Relaxed point defects in Si5Se (Cmcm)

Each is one defect in a periodic cell, named by the atoms that it adds and removes. Nearby atoms may have rearranged, and its site needn't be the most stable one. Unless it was free, the lattice is the bulk crystal's, which may come from another functional.

One Si vacancy (Se18Si89, charge -2), loosely relaxed in r2SCAN+rVV10:
107
Lattice="11.1873 0 0 0 0 -11.628 5.5937 17.7511 0" pbc="T T T"
Si 3.719 0.674 -10.66
Si 7.464 0.671 -10.66
Si 11.185 0.701 -10.66
Si 1.876 2.087 -10.659
Si 5.593 2.052 -10.659
Si 9.307 2.086 -10.661
Si 3.761 6.109 -10.656
Si 7.427 6.114 -10.657
Se 9.453 7.048 -10.657
Se 5.592 7.561 -10.658
Si 5.594 12.954 -10.662
Si 9.322 12.955 -10.662
Si 13.048 12.958 -10.661
Si 7.456 14.356 -10.663
Si 11.184 14.359 -10.662
Si 14.917 14.354 -10.661
Se 12.917 7.036 -10.632
Si 11.195 5.009 -9.197
Si 1.797 3.488 -8.766
Si 9.396 3.489 -8.767
Si 5.6 3.366 -8.697
Si 3.749 4.757 -8.74
Si 7.447 4.76 -8.741
Se 3.718 10.188 -8.744
Se 7.458 10.201 -8.75
Se 11.189 10.187 -8.749
Si 5.584 11.617 -8.731
Si 9.328 11.617 -8.729
Si 13.048 11.62 -8.727
Si 7.454 15.698 -8.72
Si 11.186 15.7 -8.717
Si 14.919 15.696 -8.72
Si 5.592 17.103 -8.724
Si 9.318 17.095 -8.716
Si 13.055 17.093 -8.715
Si 11.195 6.074 -6.991
Si 3.698 0.698 -6.781
Si 7.49 0.695 -6.779
Si 11.185 0.708 -6.789
Si 5.595 2.043 -6.766
Si 1.844 2.133 -6.818
Si 9.34 2.135 -6.82
Si 3.744 6.097 -6.811
Si 7.442 6.098 -6.811
Se 5.593 7.544 -6.78
Se 9.311 7.508 -6.827
Se 13.071 7.517 -6.823
Si 5.592 12.946 -6.792
Si 9.322 12.949 -6.789
Si 13.047 12.951 -6.788
Si 7.454 14.349 -6.785
Si 14.917 14.346 -6.786
Si 11.183 14.354 -6.784
Se 11.187 10.211 -4.851
Si 1.834 3.436 -4.844
Si 5.595 3.414 -4.844
Si 9.354 3.434 -4.843
Si 3.72 4.806 -4.844
Si 7.47 4.806 -4.845
Si 11.187 4.883 -4.844
Se 3.733 10.193 -4.85
Se 7.449 10.196 -4.849
Si 5.59 11.629 -4.848
Si 9.312 11.625 -4.849
Si 13.061 11.627 -4.849
Si 7.449 15.698 -4.848
Si 11.185 15.708 -4.849
Si 14.923 15.693 -4.848
Si 5.591 17.111 -4.847
Si 9.308 17.097 -4.846
Si 13.065 17.095 -4.846
Si 3.698 0.697 -2.911
Si 7.484 0.694 -2.911
Si 11.185 0.705 -2.902
Si 5.593 2.046 -2.923
Si 1.845 2.13 -2.872
Si 9.338 2.129 -2.872
Si 3.744 6.1 -2.877
Si 7.446 6.098 -2.877
Se 5.596 7.543 -2.905
Se 9.309 7.514 -2.858
Se 13.065 7.513 -2.852
Si 5.594 12.945 -2.903
Si 9.323 12.95 -2.909
Si 13.048 12.952 -2.909
Si 7.456 14.349 -2.911
Si 14.919 14.346 -2.91
Si 11.185 14.355 -2.915
Si 11.186 6.072 -2.693
Si 5.591 3.369 -0.99
Si 3.742 4.76 -0.95
Se 3.718 10.193 -0.953
Se 7.463 10.196 -0.953
Si 5.59 11.615 -0.965
Si 9.328 11.619 -0.97
Si 13.048 11.623 -0.969
Si 7.455 15.699 -0.975
Si 11.185 15.7 -0.978
Si 14.918 15.695 -0.974
Si 5.592 17.102 -0.968
Si 9.319 17.095 -0.978
Si 13.055 17.091 -0.977
Si 1.792 3.485 -0.927
Si 9.388 3.483 -0.925
Si 7.443 4.761 -0.948
Se 11.188 10.189 -0.947
Si 11.183 4.996 -0.498

One Si vacancy (Se18Si89, charge -4), loosely relaxed in r2SCAN+rVV10:
107
Lattice="11.1873 0 0 0 0 -11.628 5.5937 17.7511 0" pbc="T T T"
Si 3.589 0.752 -10.66
Si 7.593 0.75 -10.658
Si 1.365 1.694 -10.668
Si 9.807 1.708 -10.668
Si 5.592 1.984 -10.66
Si 3.713 6.04 -10.658
Si 7.471 6.042 -10.661
Si 11.188 6.034 -10.662
Se 5.592 7.462 -10.66
Se 9.329 7.489 -10.66
Se 13.046 7.491 -10.662
Si 5.594 13.021 -10.658
Si 9.303 13.025 -10.659
Si 13.074 13.025 -10.659
Si 7.447 14.441 -10.66
Si 11.189 14.394 -10.66
Si 14.931 14.442 -10.661
Si 5.6 17.393 -9.092
Si 1.829 3.248 -8.838
Si 9.354 3.255 -8.836
Si 9.294 17.102 -8.76
Si 13.086 17.102 -8.758
Si 5.592 3.357 -8.743
Si 3.679 4.69 -8.74
Si 7.502 4.693 -8.741
Si 11.189 4.701 -8.729
Se 3.725 10.252 -8.723
Se 7.459 10.255 -8.724
Se 11.187 10.262 -8.729
Si 5.592 11.69 -8.725
Si 9.32 11.694 -8.726
Si 13.056 11.695 -8.725
Si 11.189 15.748 -8.73
Si 7.345 15.817 -8.74
Si 15.036 15.82 -8.743
Si 11.188 0.594 -6.881
Si 3.711 0.664 -6.801
Si 7.475 0.663 -6.798
Si 1.829 2.038 -6.812
Si 5.593 2.032 -6.793
Si 9.356 2.037 -6.814
Si 3.711 6.033 -6.808
Si 7.474 6.036 -6.81
Si 11.188 6.046 -6.809
Se 5.591 7.458 -6.8
Se 9.323 7.487 -6.789
Se 13.053 7.485 -6.791
Si 5.593 13.009 -6.781
Si 9.305 13.022 -6.789
Si 13.071 13.025 -6.788
Si 7.442 14.429 -6.82
Si 11.187 14.399 -6.795
Si 14.935 14.433 -6.821
Si 11.187 4.75 -4.851
Se 11.187 10.272 -4.851
Si 1.855 3.339 -4.846
Si 9.331 3.339 -4.849
Si 5.594 3.359 -4.845
Si 3.716 4.739 -4.846
Si 7.47 4.741 -4.849
Se 3.728 10.257 -4.845
Se 7.459 10.255 -4.846
Si 5.594 11.688 -4.843
Si 9.315 11.699 -4.846
Si 13.063 11.702 -4.845
Si 7.44 15.714 -4.845
Si 11.187 15.723 -4.845
Si 14.937 15.714 -4.845
Si 5.595 17.131 -4.843
Si 9.312 17.1 -4.846
Si 13.064 17.098 -4.845
Si 3.713 0.664 -2.892
Si 7.476 0.662 -2.891
Si 1.832 2.037 -2.882
Si 5.595 2.031 -2.899
Si 9.355 2.039 -2.884
Si 3.712 6.03 -2.883
Si 7.473 6.034 -2.887
Si 11.187 6.044 -2.889
Se 5.593 7.456 -2.897
Se 9.322 7.485 -2.908
Se 13.053 7.483 -2.908
Si 5.596 13.01 -2.904
Si 9.306 13.023 -2.9
Si 13.076 13.024 -2.899
Si 7.443 14.432 -2.87
Si 11.19 14.397 -2.897
Si 14.939 14.434 -2.869
Si 11.186 0.598 -2.806
Si 7.501 4.696 -0.954
Si 11.188 4.702 -0.968
Se 3.728 10.252 -0.966
Se 7.461 10.253 -0.97
Se 11.189 10.262 -0.972
Si 5.595 11.689 -0.963
Si 9.321 11.693 -0.965
Si 13.058 11.694 -0.965
Si 11.189 15.746 -0.962
Si 1.831 3.252 -0.859
Si 9.352 3.258 -0.863
Si 5.593 3.357 -0.949
Si 3.682 4.692 -0.95
Si 7.341 15.824 -0.948
Si 15.042 15.828 -0.946
Si 9.294 17.102 -0.934
Si 13.084 17.101 -0.932
Si 5.6 17.411 -0.586

One Si vacancy (Se18Si89, charge -1, atomic moments summing to 0.4 μB), loosely relaxed in r2SCAN+rVV10:
107
Lattice="11.1873 0 0 0 0 -11.628 5.5937 17.7511 0" pbc="T T T"
Si 3.707 0.692 -10.66
Si 7.475 0.691 -10.659
Si 11.186 0.711 -10.661
Si 5.592 2.048 -10.66
Si 1.861 2.115 -10.658
Si 9.322 2.113 -10.661
Si 3.779 6.027 -10.652
Si 7.407 6.032 -10.667
Se 9.63 6.658 -10.691
Se 5.591 7.529 -10.657
Si 5.592 12.962 -10.66
Si 9.326 12.97 -10.661
Si 13.048 12.97 -10.66
Si 7.456 14.362 -10.663
Si 11.187 14.376 -10.662
Si 14.917 14.363 -10.662
Se 12.74 6.65 -10.623
Si 11.211 5.022 -8.936
Se 11.184 10.194 -8.751
Si 5.605 3.341 -8.688
Si 1.819 3.48 -8.731
Si 9.389 3.493 -8.744
Si 3.769 4.744 -8.705
Si 7.435 4.753 -8.716
Se 3.72 10.204 -8.742
Se 7.467 10.2 -8.742
Si 5.595 11.623 -8.732
Si 9.328 11.632 -8.73
Si 13.043 11.632 -8.728
Si 7.452 15.707 -8.723
Si 11.186 15.718 -8.72
Si 14.92 15.706 -8.723
Si 5.593 17.111 -8.726
Si 9.313 17.106 -8.72
Si 13.06 17.105 -8.719
Si 11.191 6.161 -6.865
Si 3.701 0.691 -6.775
Si 7.491 0.693 -6.777
Si 11.188 0.695 -6.779
Si 5.595 2.034 -6.755
Si 1.843 2.116 -6.796
Si 9.349 2.122 -6.809
Si 3.743 6.122 -6.8
Si 7.454 6.122 -6.806
Se 5.599 7.553 -6.78
Se 9.302 7.576 -6.844
Se 13.081 7.574 -6.829
Si 5.591 12.951 -6.792
Si 9.324 12.963 -6.79
Si 13.048 12.963 -6.789
Si 7.452 14.354 -6.792
Si 11.185 14.369 -6.785
Si 14.919 14.355 -6.792
Si 1.844 3.442 -4.841
Si 5.595 3.417 -4.845
Si 9.342 3.441 -4.848
Si 3.724 4.82 -4.843
Si 7.464 4.822 -4.847
Si 11.186 4.875 -4.845
Se 3.722 10.223 -4.847
Se 7.464 10.219 -4.849
Se 11.184 10.199 -4.849
Si 5.595 11.638 -4.847
Si 9.331 11.642 -4.849
Si 13.039 11.641 -4.848
Si 7.449 15.688 -4.847
Si 11.186 15.716 -4.847
Si 14.923 15.687 -4.846
Si 5.593 17.096 -4.845
Si 9.301 17.094 -4.844
Si 13.072 17.092 -4.847
Si 3.695 0.692 -2.912
Si 7.483 0.689 -2.915
Si 11.186 0.696 -2.911
Si 5.589 2.035 -2.936
Si 1.838 2.123 -2.882
Si 9.341 2.115 -2.893
Si 3.732 6.122 -2.884
Si 7.44 6.126 -2.891
Se 5.584 7.557 -2.905
Se 9.295 7.571 -2.859
Si 5.593 12.949 -2.9
Si 9.326 12.961 -2.905
Si 13.047 12.962 -2.905
Si 7.454 14.352 -2.903
Si 11.187 14.368 -2.91
Si 14.92 14.352 -2.902
Si 11.186 6.162 -2.823
Se 13.075 7.58 -2.841
Si 5.584 3.341 -1.003
Si 9.365 3.479 -0.959
Si 3.752 4.749 -0.977
Si 7.418 4.748 -0.987
Se 3.719 10.203 -0.955
Se 7.469 10.195 -0.955
Si 5.597 11.62 -0.96
Si 9.327 11.631 -0.966
Si 13.043 11.63 -0.965
Si 7.453 15.706 -0.972
Si 11.187 15.717 -0.974
Si 14.921 15.705 -0.971
Si 5.593 17.11 -0.968
Si 9.314 17.104 -0.971
Si 13.061 17.104 -0.973
Si 1.797 3.492 -0.947
Se 11.184 10.193 -0.944
Si 11.162 5.021 -0.756

One Si vacancy (Se18Si89, charge -3, atomic moments summing to 0.4 μB), relaxed in r2SCAN+rVV10:
107
Lattice="11.1873 0 0 0 0 -11.628 5.5937 17.7511 0" pbc="T T T"
Si 3.54 0.717 -10.661
Si 7.634 0.722 -10.659
Si 1.294 1.786 -10.669
Si 9.818 1.871 -10.658
Si 5.587 1.983 -10.659
Si 3.716 6.05 -10.658
Si 7.464 6.059 -10.659
Si 11.185 6.069 -10.661
Se 5.588 7.479 -10.658
Se 9.317 7.51 -10.659
Se 13.054 7.505 -10.659
Si 5.598 13 -10.66
Si 9.308 13.006 -10.66
Si 13.075 13.011 -10.661
Si 7.451 14.419 -10.661
Si 11.191 14.384 -10.662
Si 14.936 14.423 -10.66
Si 5.611 17.318 -8.972
Si 1.799 3.287 -8.807
Si 9.364 3.32 -8.784
Si 5.587 3.361 -8.743
Si 3.676 4.698 -8.741
Si 7.486 4.717 -8.735
Si 11.188 4.766 -8.704
Se 3.727 10.238 -8.724
Se 7.464 10.236 -8.724
Se 11.191 10.236 -8.729
Si 5.596 11.669 -8.725
Si 9.327 11.673 -8.727
Si 13.053 11.675 -8.728
Si 11.193 15.743 -8.735
Si 7.371 15.771 -8.723
Si 15.022 15.782 -8.728
Si 9.29 17.092 -8.749
Si 13.096 17.095 -8.747
Si 11.188 0.599 -6.837
Si 3.706 0.67 -6.799
Si 7.478 0.671 -6.796
Si 1.824 2.047 -6.802
Si 5.591 2.036 -6.792
Si 9.361 2.045 -6.799
Si 3.718 6.047 -6.803
Si 7.457 6.06 -6.799
Si 11.19 6.096 -6.786
Se 5.584 7.489 -6.795
Se 9.306 7.509 -6.776
Se 13.071 7.512 -6.775
Si 5.596 12.985 -6.78
Si 9.318 12.997 -6.787
Si 13.067 13.002 -6.79
Si 7.452 14.395 -6.807
Si 11.191 14.389 -6.798
Si 14.933 14.401 -6.81
Se 7.47 10.241 -4.851
Se 11.195 10.227 -4.851
Si 1.853 3.357 -4.848
Si 5.594 3.368 -4.845
Si 9.332 3.357 -4.845
Si 3.717 4.751 -4.845
Si 7.47 4.755 -4.847
Si 11.186 4.772 -4.846
Se 3.721 10.241 -4.848
Si 5.596 11.661 -4.846
Si 9.337 11.671 -4.848
Si 13.051 11.678 -4.847
Si 7.447 15.702 -4.847
Si 11.189 15.717 -4.847
Si 14.932 15.702 -4.846
Si 5.594 17.108 -4.845
Si 9.313 17.098 -4.847
Si 13.065 17.097 -4.845
Si 11.191 0.601 -2.853
Si 3.707 0.67 -2.894
Si 7.479 0.67 -2.893
Si 1.826 2.048 -2.894
Si 5.592 2.036 -2.899
Si 9.362 2.045 -2.892
Si 3.722 6.046 -2.884
Si 7.457 6.055 -2.891
Si 11.183 6.098 -2.906
Se 5.588 7.488 -2.893
Se 9.3 7.514 -2.912
Se 13.07 7.505 -2.912
Si 5.597 12.986 -2.911
Si 9.317 12.997 -2.906
Si 13.07 13.005 -2.904
Si 7.452 14.395 -2.889
Si 11.192 14.388 -2.898
Si 14.937 14.405 -2.882
Si 7.487 4.716 -0.955
Si 11.188 4.767 -0.99
Se 3.726 10.239 -0.973
Se 7.465 10.238 -0.974
Se 11.191 10.237 -0.972
Si 5.596 11.67 -0.967
Si 9.328 11.674 -0.967
Si 13.053 11.677 -0.968
Si 11.197 15.742 -0.959
Si 7.375 15.77 -0.97
Si 15.03 15.788 -0.959
Si 1.801 3.291 -0.89
Si 9.365 3.319 -0.905
Si 5.589 3.359 -0.946
Si 3.68 4.699 -0.949
Si 9.294 17.091 -0.945
Si 13.099 17.094 -0.943
Si 5.623 17.325 -0.715

One Se vacancy (Se17Si90, charge -2), loosely relaxed in r2SCAN+rVV10:
107
Lattice="11.1873 0 0 0 0 -11.628 5.5937 17.7511 0" pbc="T T T"
Si 3.737 0.674 -10.658
Si 7.456 0.677 -10.659
Si 11.19 0.667 -10.659
Si 1.866 2.06 -10.659
Si 5.596 2.081 -10.66
Si 9.329 2.062 -10.662
Si 11.187 6.164 -10.665
Si 7.264 6.367 -10.663
Se 13.011 7.541 -10.681
Se 9.372 7.553 -10.658
Si 5.595 12.947 -10.659
Si 9.322 12.943 -10.658
Si 13.057 12.942 -10.658
Si 7.46 14.344 -10.66
Si 11.189 14.339 -10.662
Si 14.918 14.344 -10.66
Si 3.929 6.359 -10.648
Si 3.721 4.837 -8.827
Si 7.465 4.84 -8.84
Si 11.193 4.785 -8.753
Si 1.887 3.407 -8.723
Si 5.595 3.442 -8.731
Si 9.304 3.419 -8.731
Se 3.739 10.181 -8.74
Se 7.45 10.185 -8.74
Se 11.191 10.189 -8.732
Si 5.592 11.621 -8.722
Si 9.322 11.607 -8.724
Si 13.058 11.609 -8.723
Si 7.462 15.686 -8.72
Si 11.19 15.682 -8.722
Si 14.917 15.688 -8.721
Si 5.596 17.08 -8.719
Si 9.327 17.08 -8.722
Si 13.052 17.082 -8.724
Se 5.602 7.514 -6.88
Si 3.736 0.669 -6.782
Si 7.456 0.673 -6.786
Si 11.19 0.666 -6.776
Si 1.869 2.057 -6.791
Si 5.594 2.078 -6.806
Si 9.324 2.063 -6.799
Si 3.733 6.073 -6.827
Si 7.467 6.07 -6.835
Si 11.189 6.09 -6.802
Se 9.325 7.518 -6.774
Se 13.055 7.512 -6.788
Si 5.594 12.948 -6.785
Si 9.324 12.939 -6.788
Si 13.054 12.939 -6.786
Si 7.463 14.341 -6.783
Si 11.189 14.338 -6.785
Si 14.915 14.343 -6.784
Si 1.874 3.39 -4.845
Si 5.597 3.388 -4.845
Si 9.319 3.391 -4.849
Si 3.74 4.796 -4.841
Si 7.453 4.796 -4.848
Si 11.191 4.782 -4.848
Se 3.736 10.199 -4.849
Se 7.459 10.187 -4.847
Se 11.184 10.192 -4.842
Si 5.601 11.623 -4.846
Si 9.32 11.62 -4.845
Si 13.052 11.618 -4.845
Si 7.463 15.684 -4.845
Si 11.19 15.679 -4.843
Si 14.915 15.684 -4.845
Si 5.596 17.074 -4.845
Si 9.329 17.081 -4.841
Si 13.051 17.082 -4.846
Si 3.736 0.672 -2.903
Si 7.457 0.673 -2.908
Si 11.19 0.667 -2.913
Si 1.869 2.063 -2.895
Si 5.597 2.08 -2.885
Si 9.325 2.062 -2.901
Si 3.735 6.073 -2.856
Si 7.465 6.071 -2.862
Si 11.187 6.09 -2.895
Se 9.324 7.518 -2.921
Se 13.056 7.509 -2.931
Si 5.595 12.945 -2.904
Si 9.322 12.938 -2.901
Si 13.058 12.937 -2.901
Si 7.462 14.341 -2.907
Si 11.191 14.334 -2.904
Si 14.917 14.341 -2.906
Se 5.601 7.517 -2.828
Si 1.888 3.416 -0.962
Si 5.596 3.442 -0.959
Si 9.304 3.411 -0.968
Se 3.737 10.183 -0.959
Se 7.455 10.18 -0.953
Se 11.187 10.181 -0.951
Si 5.597 11.614 -0.968
Si 9.323 11.606 -0.963
Si 13.053 11.605 -0.964
Si 7.461 15.687 -0.97
Si 11.191 15.684 -0.97
Si 14.916 15.687 -0.969
Si 5.596 17.081 -0.972
Si 9.327 17.081 -0.967
Si 13.053 17.084 -0.969
Si 3.726 4.842 -0.852
Si 7.467 4.84 -0.858
Si 11.189 4.783 -0.945

One interstitial Si atom (Se18Si91, charge +2), loosely relaxed in r2SCAN+rVV10:
109
Lattice="11.1873 0 0 0 0 -11.628 5.5937 17.7511 0" pbc="T T T"
Si 7.449 14.332 -10.652
Si 14.926 14.333 -10.652
Si 3.732 0.653 -10.642
Si 7.455 0.652 -10.641
Si 11.187 0.654 -10.644
Si 1.866 2.045 -10.636
Si 9.322 2.045 -10.636
Si 5.594 2.051 -10.635
Si 3.778 6.111 -10.622
Si 7.417 6.108 -10.631
Se 5.598 7.572 -10.625
Si 5.593 12.92 -10.644
Si 9.317 12.939 -10.607
Si 13.057 12.94 -10.609
Si 11.187 14.326 -10.643
Si 11.188 6.012 -10.538
Se 9.358 7.527 -10.498
Se 13.02 7.531 -10.499
Se 11.188 10.183 -8.837
Si 1.888 3.364 -8.686
Si 5.594 3.393 -8.697
Si 9.301 3.365 -8.688
Si 3.727 4.793 -8.678
Si 7.46 4.792 -8.688
Se 3.727 10.168 -8.695
Se 7.46 10.17 -8.696
Si 5.593 11.595 -8.706
Si 9.316 11.598 -8.691
Si 13.06 11.599 -8.692
Si 7.457 15.672 -8.712
Si 11.187 15.662 -8.703
Si 14.918 15.672 -8.71
Si 5.594 17.066 -8.708
Si 9.327 17.058 -8.708
Si 13.048 17.059 -8.705
Si 11.188 4.713 -8.62
Si 3.745 0.632 -6.761
Si 7.444 0.633 -6.758
Si 11.188 0.655 -6.77
Si 1.886 2.02 -6.76
Si 5.594 2.049 -6.758
Si 9.303 2.022 -6.761
Si 7.452 6.13 -6.758
Si 11.189 6.119 -6.751
Se 13.048 7.547 -6.757
Se 5.595 7.56 -6.753
Si 5.593 12.926 -6.771
Si 9.321 12.935 -6.759
Si 13.054 12.936 -6.76
Si 7.455 14.328 -6.779
Si 11.187 14.327 -6.76
Si 14.921 14.329 -6.778
Si 3.738 6.13 -6.75
Se 9.33 7.545 -6.744
Se 11.189 10.183 -4.983
Si 11.189 4.721 -4.879
Si 1.885 3.367 -4.829
Si 5.595 3.393 -4.815
Si 9.304 3.367 -4.831
Si 3.728 4.792 -4.823
Si 7.462 4.793 -4.833
Se 3.725 10.167 -4.828
Se 7.46 10.169 -4.831
Si 5.592 11.593 -4.837
Si 9.318 11.598 -4.837
Si 13.058 11.6 -4.838
Si 7.457 15.675 -4.843
Si 11.188 15.657 -4.813
Si 14.921 15.677 -4.842
Si 5.596 17.072 -4.834
Si 9.33 17.058 -4.816
Si 13.048 17.057 -4.815
Si 11.186 6.022 -2.957
Se 9.356 7.532 -2.975
Se 13.022 7.525 -2.98
Si 3.733 0.655 -2.88
Si 7.458 0.654 -2.879
Si 11.189 0.655 -2.89
Si 1.867 2.048 -2.882
Si 9.325 2.048 -2.884
Si 5.596 2.053 -2.88
Si 3.777 6.108 -2.877
Si 7.418 6.109 -2.885
Se 5.597 7.571 -2.884
Si 5.594 12.923 -2.903
Si 9.308 12.941 -2.902
Si 13.068 12.941 -2.903
Si 7.446 14.339 -2.906
Si 11.188 14.318 -2.873
Si 14.93 14.339 -2.906
Se 11.188 10.354 -1.303
Si 5.591 11.604 -0.959
Si 7.458 15.67 -0.961
Si 14.918 15.671 -0.96
Si 5.595 17.066 -0.955
Si 1.869 3.394 -0.942
Si 5.595 3.398 -0.941
Si 9.323 3.394 -0.943
Si 3.728 4.798 -0.936
Si 7.463 4.797 -0.947
Si 11.19 4.802 -0.939
Si 11.198 7.893 -0.899
Se 3.739 10.156 -0.946
Se 7.446 10.159 -0.947
Si 9.199 11.671 -0.939
Si 13.175 11.67 -0.941
Si 11.188 15.668 -0.947
Si 9.325 17.061 -0.949
Si 13.052 17.062 -0.948

One interstitial Si atom (Se18Si91, charge -2), loosely relaxed in r2SCAN+rVV10:
109
Lattice="11.1873 0 0 0 0 -11.628 5.5937 17.7511 0" pbc="T T T"
Se 13.257 8.206 -10.839
Si 11.191 0.659 -10.652
Si 5.592 2.074 -10.664
Si 3.02 6.023 -10.658
Si 7.444 6.271 -10.7
Se 9.129 7.913 -10.681
Si 5.606 12.98 -10.662
Si 14.914 14.349 -10.657
Si 7.472 14.363 -10.653
Si 7.437 0.648 -10.638
Si 3.743 0.653 -10.64
Si 1.879 2.04 -10.64
Si 9.302 2.023 -10.634
Si 11.838 5.444 -10.573
Se 5.517 7.426 -10.645
Si 9.326 12.948 -10.639
Si 13.06 12.935 -10.643
Si 11.197 14.332 -10.634
Si 5.589 3.472 -8.768
Si 7.485 4.849 -8.792
Se 11.18 10.198 -8.781
Si 9.28 3.363 -8.693
Si 3.665 4.807 -8.736
Se 3.769 10.212 -8.672
Se 7.438 10.211 -8.689
Si 9.309 11.619 -8.704
Si 13.068 11.602 -8.712
Si 5.605 11.656 -8.716
Si 7.468 15.695 -8.712
Si 11.193 15.668 -8.692
Si 14.913 15.688 -8.718
Si 5.594 17.078 -8.71
Si 9.34 17.073 -8.7
Si 13.045 17.073 -8.696
Si 1.883 3.301 -8.623
Si 11.183 4.65 -8.535
Se 13.04 7.502 -6.906
Si 3.764 0.651 -6.757
Si 7.446 0.672 -6.762
Si 11.174 0.655 -6.764
Si 5.594 2.088 -6.831
Si 3.721 6.084 -6.779
Si 7.457 6.095 -6.803
Se 9.337 7.5 -6.826
Si 9.319 12.933 -6.765
Si 13.063 12.92 -6.777
Si 5.6 12.967 -6.778
Si 11.197 14.301 -6.776
Si 14.909 14.342 -6.784
Si 7.471 14.351 -6.78
Si 1.878 2.002 -6.702
Si 9.314 2.062 -6.741
Se 5.585 7.516 -6.739
Si 11.193 6.058 -6.647
Si 5.595 3.376 -4.867
Si 7.454 4.77 -4.862
Se 11.196 10.187 -4.909
Si 7.48 15.703 -4.855
Si 14.898 15.683 -4.85
Si 9.386 17.036 -4.852
Si 1.819 3.422 -4.807
Si 9.366 3.436 -4.81
Si 3.729 4.762 -4.837
Se 3.744 10.184 -4.807
Se 7.448 10.197 -4.813
Si 5.592 11.634 -4.846
Si 9.325 11.607 -4.831
Si 13.067 11.606 -4.835
Si 11.207 15.614 -4.839
Si 5.583 17.051 -4.848
Si 13.02 17.059 -4.845
Si 11.188 4.913 -4.573
Se 13.122 7.518 -3.05
Si 1.903 1.947 -2.98
Se 9.22 7.541 -2.998
Si 3.783 0.615 -2.929
Si 7.428 0.646 -2.912
Si 11.176 0.636 -2.918
Si 9.296 2.015 -2.931
Si 5.591 2.087 -2.887
Si 3.734 6.085 -2.905
Si 7.431 6.091 -2.928
Se 5.582 7.505 -2.877
Si 9.32 12.943 -2.899
Si 13.072 12.93 -2.894
Si 5.612 12.996 -2.935
Si 11.201 14.312 -2.88
Si 7.481 14.371 -2.925
Si 14.915 14.354 -2.914
Si 11.171 6.284 -2.428
Si 1.933 3.218 -1.054
Se 11.186 10.233 -1.094
Si 9.238 3.292 -0.976
Si 7.484 4.826 -0.95
Si 9.288 11.635 -0.959
Si 13.106 11.62 -0.96
Si 5.623 11.705 -0.998
Si 7.471 15.691 -0.97
Si 14.913 15.686 -0.967
Si 5.596 17.072 -0.966
Si 9.342 17.073 -0.96
Si 13.046 17.074 -0.961
Si 5.578 3.466 -0.943
Si 11.203 4.454 -0.924
Si 3.647 4.796 -0.949
Se 3.807 10.24 -0.931
Se 7.428 10.229 -0.92
Si 11.195 15.665 -0.949
Si 11.196 7.354 -0.07

One interstitial Si atom (Se18Si91, charge +1, atomic moments summing to 0.4 μB), loosely relaxed in r2SCAN+rVV10:
109
Lattice="11.1873 0 0 0 0 -11.628 5.5937 17.7511 0" pbc="T T T"
Si 3.73 0.653 -10.639
Si 7.457 0.656 -10.64
Si 11.188 0.659 -10.645
Si 1.867 2.051 -10.642
Si 5.592 2.05 -10.638
Si 9.323 2.052 -10.644
Si 3.792 6.1 -10.626
Si 7.4 6.094 -10.625
Se 9.361 7.517 -10.57
Se 13.014 7.527 -10.575
Se 5.599 7.566 -10.642
Si 5.593 12.921 -10.641
Si 9.317 12.947 -10.602
Si 13.057 12.945 -10.602
Si 7.446 14.334 -10.648
Si 11.188 14.33 -10.637
Si 14.927 14.334 -10.648
Si 11.193 6.017 -10.544
Se 11.186 10.193 -8.824
Si 1.889 3.368 -8.692
Si 5.592 3.373 -8.688
Si 9.3 3.37 -8.692
Si 3.741 4.781 -8.686
Si 7.445 4.778 -8.686
Se 3.729 10.17 -8.688
Se 7.461 10.169 -8.69
Si 5.595 11.598 -8.7
Si 9.314 11.604 -8.685
Si 13.06 11.603 -8.684
Si 7.454 15.673 -8.708
Si 11.188 15.667 -8.699
Si 14.921 15.673 -8.707
Si 5.593 17.071 -8.707
Si 9.323 17.059 -8.706
Si 13.053 17.06 -8.707
Si 11.189 4.718 -8.625
Si 3.734 0.626 -6.757
Si 7.455 0.626 -6.76
Si 11.186 0.662 -6.771
Si 1.883 2.028 -6.76
Si 5.595 2.018 -6.764
Si 9.304 2.031 -6.763
Si 3.743 6.114 -6.757
Si 7.447 6.114 -6.759
Se 9.326 7.529 -6.775
Se 13.053 7.531 -6.78
Se 5.594 7.554 -6.769
Si 5.593 12.925 -6.765
Si 9.323 12.938 -6.752
Si 13.053 12.939 -6.753
Si 7.453 14.328 -6.773
Si 11.188 14.332 -6.754
Si 14.922 14.329 -6.773
Si 11.188 6.107 -6.746
Se 11.187 10.188 -4.958
Si 1.88 3.377 -4.832
Si 5.597 3.373 -4.833
Si 9.311 3.377 -4.833
Si 11.19 4.743 -4.848
Si 3.74 4.777 -4.829
Si 7.452 4.78 -4.831
Se 3.728 10.167 -4.815
Se 7.459 10.165 -4.812
Si 5.594 11.594 -4.829
Si 9.314 11.6 -4.828
Si 13.06 11.6 -4.829
Si 7.452 15.677 -4.839
Si 11.188 15.663 -4.809
Si 14.925 15.679 -4.84
Si 5.596 17.079 -4.836
Si 9.323 17.057 -4.814
Si 13.053 17.057 -4.817
Se 9.337 7.511 -2.973
Se 13.045 7.506 -2.973
Si 3.733 0.655 -2.883
Si 7.459 0.652 -2.883
Si 11.19 0.662 -2.89
Si 5.598 2.049 -2.887
Si 1.87 2.053 -2.887
Si 9.322 2.053 -2.887
Si 3.797 6.098 -2.895
Si 7.398 6.099 -2.895
Si 11.194 6.059 -2.922
Se 5.601 7.564 -2.907
Si 5.592 12.922 -2.894
Si 9.308 12.946 -2.896
Si 13.07 12.944 -2.896
Si 7.444 14.337 -2.905
Si 11.19 14.32 -2.87
Si 14.931 14.34 -2.904
Se 11.185 10.378 -1.276
Si 5.594 11.6 -0.952
Si 7.457 15.671 -0.96
Si 14.919 15.673 -0.958
Si 5.595 17.07 -0.956
Si 1.872 3.4 -0.948
Si 5.595 3.394 -0.949
Si 9.32 3.403 -0.95
Si 3.739 4.799 -0.946
Si 7.452 4.799 -0.949
Si 11.191 4.801 -0.933
Si 11.182 7.908 -0.899
Se 3.737 10.157 -0.931
Se 7.451 10.157 -0.932
Si 9.196 11.682 -0.934
Si 13.175 11.677 -0.934
Si 11.189 15.673 -0.944
Si 9.323 17.065 -0.949
Si 13.054 17.066 -0.948
